Relaxed surfaces of Al3AgSiNa (P4/nmm)

Miller indices refer to the conventional cell with roughly a = 4.2 Å, c = 27.2 Å. A slab's termination, or an adsorbate's site, needn't be the most stable one. Unless it was free, the lattice is the bulk crystal's, which may come from another functional.

A (001) slab (4 Ag, 12 Al, 4 Na and 4 Si atoms), relaxed in r2SCAN with the first 14 atoms held:
24
Lattice="4.1664 0 0 0 4.1664 0 0 0 39.8975" pbc="T T F"
Na 1.042 1.042 12.645
Na 3.125 3.125 14.655
Si 1.042 1.042 15.78
Al 3.125 1.042 17.316
Al 1.042 3.125 17.316
Ag 3.125 3.125 18.883
Al 3.125 1.042 20.453
Al 1.042 3.125 20.453
Ag 1.042 1.042 22.004
Al 3.125 1.042 23.571
Al 1.042 3.125 23.571
Ag 3.125 3.125 25.139
Al 3.125 1.042 26.689
Al 1.042 3.125 26.689
Na 3.125 3.125 7.45
Si 1.042 1.042 8.497
Al 3.125 1.042 10.02
Al 1.042 3.125 10.02
Si 3.125 3.125 11.527
Ag 1.042 1.042 28.252
Al 3.125 1.042 29.811
Al 1.042 3.125 29.811
Si 3.125 3.125 31.362
Na 1.042 1.042 32.4
